Relaxed structures: Pbcm CaNb2O4(010) on P4/mbm KAlF4(102)

2 cells of CaNb2O4(010) on 1 of KAlF4(102), with [100] along [010]; the film is strained by +0.3% and −1.3% in the plane and +0.2% along its normal. The learned potential PET-MAD placed the film on the substrate, for up to three pairs of terminations. DFT then relaxed up to 6 Å on each side of the interface, with the rest of the substrate held and the rest of the film rigid, and the same atoms of each slab alone.

The interface (14 Al, 16 Ca, 56 F, 14 K, 32 Nb and 64 O atoms), relaxed in r2SCAN+rVV10:
196
Lattice="4.9816 0 0 0 11.6948 0 0 0 57.6" pbc="T T F"
F 2.506 7.703 7.008
K 2.587 10.364 7.505
F 0.122 9.859 8.013
F 1.316 5.594 8.254
Al 2.333 6.966 8.511
F 2.361 0.859 9.269
F 3.429 8.426 9.252
F 3.42 5.987 9.406
F 1.043 7.824 9.414
K 2.47 3.457 9.562
Al 4.943 9.347 9.676
F 1.48 10.289 10.084
F 3.952 10.823 10.092
F 0.035 3.102 10.672
Al 2.482 11.667 10.781
K 0.063 5.689 11.21
F 4.84 8.802 11.328
F 0.979 0.785 11.421
F 3.477 1.306 11.567
F 2.503 5.256 12.012
Al 0.008 2.124 12.154
K 2.466 8.057 12.226
F 2.602 10.762 12.302
F 1.539 2.98 12.685
F 4.016 3.459 12.97
F 0 7.34 13.308
Al 2.491 4.292 13.51
K 0 10.139 13.51
F 0 1.244 13.712
F 0.945 5.097 14.005
F 3.436 5.609 14.319
F 2.491 9.462 14.612
K 2.491 0.566 14.814
Al 0 6.414 14.814
F 2.491 3.366 15.016
F 1.546 7.219 15.309
F 4.037 7.731 15.624
F 0 11.584 15.916
K 0 2.688 16.119
Al 2.491 8.536 16.119
F 0 5.488 16.321
F 0.945 9.341 16.613
F 3.436 9.853 16.928
F 2.491 2.011 17.221
K 2.491 4.81 17.423
Al 0 10.658 17.423
F 2.491 7.61 17.625
F 1.546 11.463 17.918
F 4.037 0.28 18.232
F 0 4.133 18.525
Al 2.491 1.085 18.727
K 0 6.932 18.727
F 0 9.732 18.929
F 0.945 1.89 19.222
F 3.436 2.402 19.537
F 2.491 6.255 19.829
Al 0 3.207 20.031
K 2.491 9.054 20.031
F 2.492 0.136 20.232
F 1.527 4.048 20.526
F 4.029 4.532 20.85
F 4.924 8.425 21.162
K 0.005 11.151 21.293
Al 2.487 5.369 21.367
F 0.001 2.296 21.527
F 0.976 6.232 21.865
F 3.465 6.655 22.183
K 2.526 1.709 22.506
Al 4.979 7.551 22.715
F 2.454 4.358 22.823
F 2.547 10.806 22.831
F 1.503 8.515 23.106
F 0.209 0.737 23.501
F 4.008 8.893 23.482
K 4.917 4.143 23.746
Al 2.493 9.623 24.127
F 0.064 6.646 24.186
F 0.99 10.448 24.888
Al 4.91 0.317 25.125
F 3.548 10.864 25.24
F 3.852 1.694 25.407
F 2.483 8.604 25.539
F 1.167 0.793 26.203
K 0.066 6.853 26.833
Ca 2.621 2.505 27.304
Ca 1.908 10.08 27.263
O 0.993 8.508 28.736
O 3.433 1.095 28.778
O 0.978 2.566 28.774
O 3.443 4.019 28.75
O 0.969 5.496 28.799
O 3.451 6.97 28.797
O 3.428 9.923 28.812
O 0.977 11.322 28.846
Nb 4.29 2.581 30.046
Nb 1.796 6.971 30.043
Nb 4.278 8.427 30.032
Nb 1.78 1.117 30.109
Nb 1.783 4.052 30.068
Nb 4.295 5.505 30.053
Nb 4.289 11.356 30.105
Nb 1.782 9.882 30.166
O 3.464 1.144 31.427
O 0.948 2.595 31.353
O 3.467 4.034 31.398
O 0.971 5.514 31.352
O 3.463 6.981 31.39
O 0.934 8.393 31.352
O 3.482 9.871 31.445
O 0.944 11.367 31.424
Ca 2.553 5.514 33.002
Ca 2.553 11.361 33.002
Ca 4.447 2.59 33.084
Ca 4.447 8.437 33.084
O 3.537 1.106 34.684
O 1.045 2.59 34.71
O 3.538 4.074 34.684
O 1.069 5.514 34.749
O 3.537 6.954 34.684
O 1.045 8.438 34.71
O 3.538 9.922 34.684
O 1.069 11.361 34.749
Nb 0.234 1.128 36.02
Nb 2.709 2.59 35.979
Nb 0.233 4.052 36.02
Nb 0.234 6.975 36.02
Nb 2.709 8.438 35.979
Nb 0.233 9.9 36.02
Nb 2.709 5.514 36.061
Nb 2.709 11.361 36.061
O 1.069 2.59 37.292
O 1.045 5.514 37.33
O 1.069 8.438 37.292
O 1.045 11.361 37.33
O 3.537 1.148 37.356
O 3.537 4.033 37.356
O 3.537 6.996 37.356
O 3.537 9.88 37.356
Ca 2.553 2.591 39.038
Ca 4.447 5.514 38.956
Ca 2.553 8.438 39.038
Ca 4.447 11.361 38.956
O 3.462 1.106 40.636
O 3.463 4.075 40.638
O 3.462 6.953 40.636
O 3.463 9.922 40.638
O 0.973 2.59 40.663
O 0.949 5.514 40.702
O 0.973 8.438 40.663
O 0.949 11.361 40.702
Nb 4.291 2.59 41.933
Nb 4.291 8.437 41.933
Nb 1.785 1.128 41.973
Nb 1.785 4.053 41.974
Nb 4.291 5.514 42.014
Nb 1.785 6.975 41.973
Nb 1.785 9.9 41.974
Nb 4.291 11.361 42.014
O 0.949 2.59 43.244
O 0.949 8.437 43.244
O 3.462 1.148 43.309
O 3.463 4.032 43.31
O 0.973 5.514 43.283
O 3.462 6.996 43.309
O 3.463 9.88 43.31
O 0.973 11.361 43.283
Ca 2.553 5.514 44.909
Ca 2.553 11.361 44.909
Ca 4.447 2.59 44.991
Ca 4.447 8.437 44.991
O 3.521 1.121 46.582
O 1.073 2.588 46.605
O 3.522 4.059 46.583
O 1.047 5.512 46.623
O 3.521 6.968 46.582
O 1.073 8.436 46.605
O 3.522 9.906 46.583
O 1.047 11.359 46.623
Nb 0.232 1.135 47.899
Nb 2.691 2.588 47.929
Nb 0.234 4.04 47.9
Nb 2.701 5.511 47.932
Nb 0.232 6.983 47.899
Nb 2.691 8.435 47.929
Nb 0.234 9.887 47.9
Nb 2.701 11.359 47.932
O 3.539 1.134 49.216
O 1.032 2.586 49.154
O 3.541 4.042 49.217
O 1.06 5.511 49.234
O 3.539 6.981 49.216
O 1.032 8.434 49.154
O 3.541 9.889 49.217
O 1.06 11.359 49.234
Ca 4.353 5.514 50.596
Ca 4.353 11.361 50.596

The strained slab of Pbcm CaNb2O4(010) alone (16 Ca, 32 Nb and 64 O atoms), relaxed in r2SCAN+rVV10:
112
Lattice="4.9816 0 0 0 11.6948 0 0 0 38.4" pbc="T T F"
Ca 2.624 2.599 7.573
Ca 2.624 8.446 7.573
O 3.431 1.149 8.979
O 0.966 2.599 8.969
O 3.431 4.048 8.979
O 0.966 5.523 9.049
O 3.431 6.997 8.979
O 0.966 8.446 8.969
O 3.431 9.896 8.979
O 0.966 11.37 9.049
Nb 1.77 1.127 10.294
Nb 4.281 2.599 10.261
Nb 1.77 4.071 10.295
Nb 4.288 5.523 10.262
Nb 1.77 6.974 10.294
Nb 4.281 8.446 10.261
Nb 1.77 9.918 10.295
Nb 4.288 11.37 10.262
O 3.459 1.147 11.614
O 0.941 2.599 11.559
O 3.459 4.051 11.614
O 0.944 5.523 11.587
O 3.459 6.995 11.614
O 0.941 8.446 11.559
O 3.459 9.898 11.614
O 0.944 11.37 11.587
Ca 2.542 5.524 13.205
Ca 2.542 11.371 13.205
Ca 4.437 2.6 13.287
Ca 4.437 8.447 13.287
O 3.527 1.116 14.886
O 1.035 2.6 14.912
O 3.527 4.084 14.886
O 3.527 6.964 14.886
O 1.035 8.448 14.912
O 3.527 9.932 14.886
O 1.059 5.524 14.951
O 1.059 11.371 14.951
Nb 0.223 1.138 16.222
Nb 2.699 2.6 16.181
Nb 0.223 4.062 16.222
Nb 0.223 6.985 16.222
Nb 2.699 8.448 16.181
Nb 0.223 9.91 16.222
Nb 2.699 5.524 16.263
Nb 2.699 11.371 16.263
O 1.059 2.6 17.494
O 1.035 5.524 17.532
O 1.059 8.448 17.494
O 1.035 11.371 17.532
O 3.527 1.158 17.558
O 3.527 4.043 17.558
O 3.527 7.006 17.558
O 3.527 9.89 17.558
Ca 2.543 2.601 19.24
Ca 4.437 5.524 19.158
Ca 2.543 8.448 19.24
Ca 4.437 11.371 19.158
O 3.452 1.116 20.838
O 3.453 4.085 20.84
O 3.452 6.963 20.838
O 3.453 9.932 20.84
O 0.963 2.6 20.865
O 0.939 5.524 20.904
O 0.963 8.448 20.865
O 0.939 11.371 20.904
Nb 4.281 2.6 22.134
Nb 4.281 8.447 22.134
Nb 1.774 1.138 22.175
Nb 1.775 4.062 22.175
Nb 4.281 5.524 22.216
Nb 1.774 6.985 22.175
Nb 1.775 9.91 22.175
Nb 4.281 11.371 22.216
O 0.939 2.6 23.446
O 0.939 8.447 23.446
O 3.452 1.158 23.511
O 3.453 4.042 23.512
O 0.963 5.524 23.485
O 3.452 7.006 23.511
O 3.453 9.89 23.512
O 0.963 11.371 23.485
Ca 2.542 5.524 25.111
Ca 2.542 11.371 25.111
Ca 4.437 2.6 25.193
Ca 4.437 8.447 25.193
O 3.511 1.131 26.785
O 1.062 2.598 26.807
O 3.512 4.069 26.785
O 1.037 5.522 26.825
O 3.511 6.979 26.785
O 1.062 8.446 26.807
O 3.512 9.916 26.785
O 1.037 11.369 26.825
Nb 0.222 1.145 28.101
Nb 2.68 2.598 28.131
Nb 0.223 4.05 28.102
Nb 2.691 5.521 28.134
Nb 0.222 6.993 28.101
Nb 2.68 8.445 28.131
Nb 0.223 9.897 28.102
Nb 2.691 11.369 28.134
O 3.529 1.144 29.418
O 1.022 2.596 29.356
O 3.531 4.051 29.419
O 1.05 5.521 29.436
O 3.529 6.991 29.418
O 1.022 8.444 29.356
O 3.531 9.899 29.419
O 1.05 11.369 29.436
Ca 4.342 5.524 30.798
Ca 4.342 11.371 30.798

The interface (14 Al, 16 Ca, 56 F, 14 K, 32 Nb and 64 O atoms), relaxed in r2SCAN+rVV10:
196
Lattice="4.9816 0 0 0 11.6948 0 0 0 57.6" pbc="T T F"
F 2.584 7.633 6.964
K 2.305 10.296 7.469
F 4.749 10.098 8.139
Al 2.58 7.006 8.532
F 3.921 5.923 8.568
F 1.109 8.141 8.932
F 2.591 0.802 9.324
F 1.634 5.787 9.293
F 3.484 8.248 9.508
K 2.535 3.392 9.697
Al 0.007 9.356 9.708
F 1.479 10.382 10.04
F 3.963 10.647 10.485
F 0.001 3.138 10.729
Al 2.493 11.66 10.861
K 4.926 5.773 11.104
F 0.202 8.6 11.271
F 0.989 0.874 11.358
F 3.482 1.282 11.675
F 2.484 5.254 12.043
Al 0.011 2.142 12.197
K 2.527 8.019 12.368
F 2.405 10.798 12.414
F 1.547 2.976 12.723
F 4.019 3.463 13.021
F 0 7.34 13.341
Al 2.491 4.292 13.543
K 0 10.139 13.543
F 0 1.244 13.745
F 0.945 5.097 14.038
F 3.436 5.609 14.353
F 2.491 9.462 14.645
K 2.491 0.566 14.847
Al 0 6.414 14.847
F 2.491 3.366 15.05
F 1.546 7.219 15.342
F 4.037 7.731 15.657
F 0 11.584 15.95
K 0 2.688 16.152
Al 2.491 8.536 16.152
F 0 5.488 16.354
F 0.945 9.341 16.647
F 3.436 9.853 16.961
F 2.491 2.011 17.254
K 2.491 4.81 17.456
Al 0 10.658 17.456
F 2.491 7.61 17.658
F 1.546 11.463 17.951
F 4.037 0.28 18.266
F 0 4.133 18.558
Al 2.491 1.085 18.76
K 0 6.932 18.76
F 0 9.732 18.962
F 0.945 1.89 19.255
F 3.436 2.402 19.57
F 2.491 6.255 19.863
Al 0 3.207 20.065
K 2.491 9.054 20.065
F 2.485 0.192 20.26
F 1.508 4.069 20.608
F 4.03 4.531 20.89
K 0.007 11.202 21.184
Al 2.502 5.402 21.422
F 0.017 8.529 21.375
F 0.01 2.245 21.56
F 1.015 6.282 21.997
F 2.649 10.287 22.139
F 3.505 6.699 22.214
K 2.514 1.753 22.604
F 2.506 4.394 22.876
Al 4.981 7.595 22.876
F 1.48 8.48 23.447
K 0.02 4.271 23.733
F 1.007 11.082 23.741
F 3.976 8.864 23.768
Al 2.51 9.903 23.828
F 3.575 11.385 24.099
F 4.633 1.861 24.289
F 4.962 6.671 24.348
Al 0.112 0.355 24.935
F 1.608 0.936 25.599
F 2.247 9.738 25.551
F 4.619 11.193 26.322
K 4.601 8.467 26.714
Ca 2.533 5.247 27.43
Ca 2.479 11.358 27.361
O 0.894 5.373 28.845
O 3.366 6.828 28.799
O 3.359 9.788 28.831
O 3.358 1.004 28.895
O 3.365 3.91 28.885
O 0.892 8.309 28.894
O 0.897 11.238 28.888
O 0.897 2.462 28.95
Nb 4.211 5.386 30.131
Nb 1.704 6.854 30.149
Nb 4.213 8.309 30.139
Nb 4.206 11.23 30.138
Nb 1.699 1.005 30.197
Nb 4.22 2.458 30.167
Nb 1.698 3.913 30.191
Nb 1.704 9.765 30.164
O 0.87 5.403 31.434
O 0.884 8.302 31.446
O 0.866 11.217 31.444
O 3.39 0.982 31.509
O 0.872 2.465 31.489
O 3.391 3.945 31.506
O 3.387 6.838 31.478
O 3.387 9.774 31.486
Ca 2.474 2.462 33.084
Ca 2.474 8.309 33.084
Ca 4.369 5.385 33.166
Ca 4.369 11.232 33.166
O 3.459 1.022 34.766
O 0.991 2.462 34.831
O 3.459 3.901 34.766
O 0.967 5.385 34.792
O 3.459 6.869 34.766
O 0.991 8.309 34.831
O 3.459 9.749 34.766
O 0.967 11.233 34.792
Nb 0.155 1 36.102
Nb 2.631 2.462 36.143
Nb 0.155 3.923 36.102
Nb 2.631 5.385 36.061
Nb 0.155 6.847 36.102
Nb 2.631 8.309 36.143
Nb 0.155 9.77 36.102
Nb 2.631 11.233 36.061
O 3.459 0.98 37.438
O 0.967 2.462 37.412
O 3.459 3.943 37.438
O 0.991 5.385 37.373
O 3.459 6.828 37.438
O 0.967 8.309 37.412
O 3.459 9.791 37.438
O 0.991 11.233 37.373
Ca 4.369 2.462 39.038
Ca 4.369 8.309 39.038
Ca 2.475 5.386 39.12
Ca 2.475 11.233 39.12
O 3.385 1.022 40.72
O 3.384 3.901 40.718
O 0.895 5.385 40.745
O 3.385 6.87 40.72
O 3.384 9.748 40.718
O 0.895 11.233 40.745
O 0.871 2.462 40.784
O 0.871 8.309 40.784
Nb 4.213 5.385 42.014
Nb 4.213 11.232 42.014
Nb 1.707 1 42.055
Nb 4.213 2.462 42.096
Nb 1.707 3.922 42.055
Nb 1.707 6.848 42.055
Nb 4.213 8.309 42.096
Nb 1.707 9.77 42.055
O 0.871 5.385 43.326
O 0.871 11.232 43.326
O 3.385 0.98 43.392
O 0.895 2.462 43.365
O 3.384 3.943 43.391
O 3.385 6.827 43.392
O 0.895 8.309 43.365
O 3.384 9.791 43.391
Ca 2.474 2.462 44.991
Ca 2.474 8.309 44.991
Ca 4.369 5.385 45.073
Ca 4.369 11.232 45.073
O 3.444 1.007 46.665
O 0.969 2.46 46.705
O 3.443 3.916 46.664
O 0.994 5.383 46.687
O 3.444 6.854 46.665
O 0.969 8.307 46.705
O 3.443 9.764 46.664
O 0.994 11.231 46.687
Nb 0.155 0.987 47.982
Nb 2.623 2.459 48.014
Nb 0.154 3.93 47.981
Nb 2.612 5.383 48.011
Nb 0.155 6.835 47.982
Nb 2.623 8.306 48.014
Nb 0.154 9.778 47.981
Nb 2.612 11.23 48.011
O 0.954 5.381 49.236
O 0.954 11.229 49.236
O 3.463 0.989 49.299
O 0.982 2.459 49.316
O 3.461 3.929 49.298
O 3.463 6.837 49.299
O 0.982 8.306 49.316
O 3.461 9.776 49.298
Ca 4.274 2.461 50.678
Ca 4.274 8.309 50.678

The interface (14 Al, 16 Ca, 56 F, 14 K, 32 Nb and 64 O atoms), relaxed in r2SCAN+rVV10:
196
Lattice="4.9816 0 0 0 11.6948 0 0 0 57.6" pbc="T T F"
F 2.584 7.633 6.813
K 2.305 10.296 7.318
F 4.749 10.098 7.988
F 3.921 5.923 8.417
Al 2.58 7.006 8.382
F 1.109 8.141 8.781
F 1.634 5.787 9.143
F 2.591 0.802 9.173
F 3.484 8.248 9.357
K 2.535 3.392 9.546
Al 0.007 9.356 9.557
F 1.479 10.382 9.89
F 3.963 10.647 10.335
F 0.001 3.138 10.578
Al 2.493 11.66 10.711
K 4.926 5.773 10.953
F 0.202 8.6 11.12
F 0.989 0.874 11.207
F 3.482 1.282 11.524
F 2.484 5.254 11.892
Al 0.011 2.142 12.047
K 2.527 8.019 12.217
F 2.405 10.798 12.264
F 1.547 2.976 12.572
F 4.019 3.463 12.87
F 0 7.34 13.19
Al 2.491 4.292 13.392
K 0 10.139 13.392
F 0 1.244 13.595
F 0.945 5.097 13.887
F 3.436 5.609 14.202
F 2.491 9.462 14.495
K 2.491 0.566 14.697
Al 0 6.414 14.697
F 2.491 3.366 14.899
F 1.546 7.219 15.192
F 4.037 7.731 15.506
F 0 11.584 15.799
K 0 2.688 16.001
Al 2.491 8.536 16.001
F 0 5.488 16.203
F 0.945 9.341 16.496
F 3.436 9.853 16.811
F 2.491 2.011 17.103
K 2.491 4.81 17.305
Al 0 10.658 17.305
F 2.491 7.61 17.508
F 1.546 11.463 17.8
F 4.037 0.28 18.115
F 0 4.133 18.407
Al 2.491 1.085 18.61
K 0 6.932 18.61
F 0 9.732 18.812
F 0.945 1.89 19.104
F 3.436 2.402 19.419
F 2.491 6.255 19.712
Al 0 3.207 19.914
K 2.491 9.054 19.914
F 2.487 0.183 20.092
F 1.515 4.045 20.424
F 4.027 4.51 20.747
F 4.883 8.416 21.058
K 0.043 11.133 21.088
Al 2.486 5.37 21.26
F 0.01 2.237 21.44
F 0.989 6.246 21.78
F 3.477 6.625 22.104
F 2.624 10.535 22.059
K 2.525 1.658 22.374
Al 4.969 7.574 22.622
F 2.453 4.33 22.701
F 1.457 8.576 22.996
F 3.964 8.867 23.424
K 4.934 4.221 23.696
Al 2.51 9.89 23.673
F 1.032 11.177 23.84
F 0.092 6.693 24.114
F 3.583 11.312 24.189
Al 0.063 0.1 25.235
F 4.334 1.681 25.324
F 2.209 9.343 25.277
F 1.567 0.595 26.031
F 4.726 10.506 26.289
K 0.089 6.975 26.787
Ca 2.707 2.514 27.24
Ca 1.954 10.14 27.364
O 3.541 1.266 28.85
O 1.106 2.682 28.825
O 3.529 4.084 28.791
O 1.049 5.637 28.813
O 1.075 8.593 28.805
O 3.56 7.127 28.852
O 3.553 10.017 28.876
O 1.072 11.481 28.86
Nb 2.724 5.626 30.035
Nb 0.25 1.242 30.119
Nb 0.24 4.176 30.071
Nb 0.242 7.085 30.105
Nb 2.722 8.543 30.145
Nb 0.235 10.025 30.147
Nb 2.737 11.488 30.133
Nb 2.715 2.71 30.186
O 1.038 2.721 31.414
O 3.557 4.205 31.439
O 1.094 5.619 31.355
O 3.547 7.061 31.442
O 1.058 8.546 31.416
O 1.081 11.49 31.415
O 3.563 1.23 31.486
O 3.545 10.028 31.483
Ca 4.466 2.708 33.043
Ca 4.466 8.556 33.043
Ca 2.571 5.632 33.125
Ca 2.571 11.479 33.125
O 3.481 1.269 34.725
O 3.482 4.148 34.725
O 3.481 7.116 34.725
O 3.482 9.995 34.725
O 0.967 2.708 34.79
O 0.992 5.632 34.751
O 0.967 8.556 34.79
O 0.992 11.479 34.751
Nb 4.309 5.632 36.02
Nb 4.309 11.479 36.02
Nb 1.804 1.247 36.061
Nb 4.309 2.708 36.102
Nb 1.803 4.17 36.061
Nb 1.804 7.094 36.061
Nb 4.309 8.556 36.102
Nb 1.803 10.017 36.061
O 0.968 5.632 37.332
O 0.968 11.48 37.332
O 3.481 1.227 37.397
O 0.991 2.708 37.371
O 3.481 4.19 37.397
O 3.481 7.074 37.397
O 0.991 8.556 37.371
O 3.481 10.037 37.397
Ca 2.571 2.708 38.997
Ca 2.571 8.556 38.997
Ca 4.465 5.632 39.079
Ca 4.465 11.48 39.079
O 3.555 1.269 40.679
O 1.087 2.708 40.743
O 3.556 4.147 40.677
O 1.063 5.632 40.704
O 3.555 7.117 40.679
O 1.087 8.556 40.743
O 3.556 9.995 40.677
O 1.063 11.479 40.704
Nb 0.251 1.247 42.014
Nb 0.252 4.169 42.014
Nb 2.727 5.632 41.973
Nb 0.251 7.094 42.014
Nb 0.252 10.017 42.014
Nb 2.727 11.479 41.973
Nb 2.727 2.708 42.055
Nb 2.727 8.556 42.055
O 1.064 2.708 43.324
O 3.556 4.19 43.35
O 1.087 5.632 43.285
O 1.064 8.556 43.324
O 3.556 10.037 43.35
O 1.087 11.479 43.285
O 3.555 1.227 43.351
O 3.555 7.074 43.351
Ca 4.466 2.708 44.95
Ca 4.466 8.556 44.95
Ca 2.571 5.632 45.032
Ca 2.571 11.479 45.032
O 3.474 1.287 46.613
O 3.474 4.13 46.613
O 3.474 7.135 46.613
O 3.474 9.977 46.613
O 0.974 2.708 46.707
O 1.018 5.631 46.651
O 0.974 8.555 46.707
O 1.018 11.478 46.651
Nb 4.321 5.63 47.864
Nb 4.321 11.478 47.864
Nb 1.808 1.257 47.982
Nb 4.314 2.707 48.016
Nb 1.808 4.156 47.983
Nb 1.808 7.104 47.982
Nb 4.314 8.554 48.016
Nb 1.808 10.003 47.983
O 3.504 1.189 49.23
O 0.981 2.704 49.241
O 3.507 4.226 49.233
O 0.951 5.63 49.243
O 3.504 7.036 49.23
O 0.981 8.552 49.241
O 3.507 10.073 49.233
O 0.951 11.477 49.243
Ca 4.282 5.638 50.788
Ca 4.282 11.485 50.788

The strained slab of Pbcm CaNb2O4(010) alone (16 Ca, 32 Nb and 64 O atoms), relaxed in r2SCAN+rVV10:
112
Lattice="4.9816 0 0 0 11.6948 0 0 0 38.4" pbc="T T F"
Ca 2.746 2.739 7.511
Ca 1.907 9.982 7.578
O 3.546 1.314 9.025
O 1.125 2.711 9.025
O 3.549 4.108 9.03
O 1.068 5.618 9.043
O 1.079 8.592 9.013
O 3.558 10.018 9.001
O 1.087 11.47 8.976
O 3.556 7.13 9.07
Nb 2.732 5.644 10.245
Nb 0.262 1.246 10.283
Nb 0.261 4.188 10.292
Nb 0.245 7.088 10.268
Nb 2.73 8.548 10.329
Nb 0.24 10.034 10.31
Nb 2.748 11.5 10.278
Nb 2.73 2.715 10.403
O 1.049 2.707 11.614
O 1.1 5.642 11.56
O 3.563 7.078 11.633
O 1.057 8.559 11.587
O 3.552 10.045 11.644
O 1.098 11.494 11.568
O 3.581 1.218 11.661
O 3.569 4.214 11.654
Ca 4.476 2.714 13.228
Ca 4.476 8.561 13.228
Ca 2.582 5.637 13.31
Ca 2.582 11.485 13.31
O 3.491 1.274 14.91
O 3.492 4.154 14.91
O 1.002 5.638 14.936
O 3.491 7.122 14.91
O 3.492 10.001 14.91
O 1.002 11.485 14.936
O 0.977 2.714 14.975
O 0.977 8.561 14.975
Nb 1.813 1.252 16.246
Nb 1.813 4.175 16.246
Nb 4.319 5.638 16.205
Nb 1.813 7.1 16.246
Nb 1.813 10.023 16.246
Nb 4.319 11.485 16.205
Nb 4.319 2.714 16.287
Nb 4.319 8.561 16.287
O 0.978 5.638 17.517
O 0.978 11.485 17.517
O 3.491 1.232 17.582
O 1.001 2.714 17.556
O 3.491 4.196 17.582
O 3.491 7.08 17.582
O 1.001 8.561 17.556
O 3.491 10.043 17.582
Ca 2.581 2.714 19.181
Ca 2.581 8.561 19.181
Ca 4.475 5.638 19.264
Ca 4.475 11.485 19.264
O 3.565 1.275 20.864
O 1.097 2.714 20.928
O 3.566 4.153 20.862
O 1.073 5.638 20.889
O 3.565 7.122 20.864
O 1.097 8.561 20.928
O 3.566 10 20.862
O 1.073 11.485 20.889
Nb 0.261 1.252 22.199
Nb 2.737 2.714 22.24
Nb 0.262 4.175 22.199
Nb 2.737 5.637 22.158
Nb 0.261 7.1 22.199
Nb 2.737 8.561 22.24
Nb 0.262 10.022 22.199
Nb 2.737 11.485 22.158
O 3.565 1.232 23.535
O 1.074 2.714 23.509
O 3.566 4.196 23.535
O 1.097 5.637 23.47
O 3.565 7.08 23.535
O 1.074 8.561 23.509
O 3.566 10.043 23.535
O 1.097 11.485 23.47
Ca 4.476 2.714 25.135
Ca 4.476 8.561 25.135
Ca 2.582 5.637 25.217
Ca 2.582 11.485 25.217
O 3.484 1.293 26.798
O 3.484 4.136 26.798
O 1.028 5.636 26.836
O 3.484 7.14 26.798
O 3.484 9.983 26.798
O 1.028 11.484 26.836
O 0.984 2.713 26.892
O 0.984 8.561 26.892
Nb 4.331 5.636 28.048
Nb 4.331 11.483 28.048
Nb 1.818 1.263 28.167
Nb 4.324 2.712 28.201
Nb 1.817 4.162 28.168
Nb 1.818 7.11 28.167
Nb 4.324 8.56 28.201
Nb 1.817 10.009 28.168
O 3.514 1.194 29.415
O 0.991 2.71 29.426
O 3.517 4.231 29.418
O 0.961 5.636 29.427
O 3.514 7.042 29.415
O 0.991 8.557 29.426
O 3.517 10.079 29.418
O 0.961 11.483 29.427
Ca 4.292 5.644 30.972
Ca 4.292 11.491 30.972
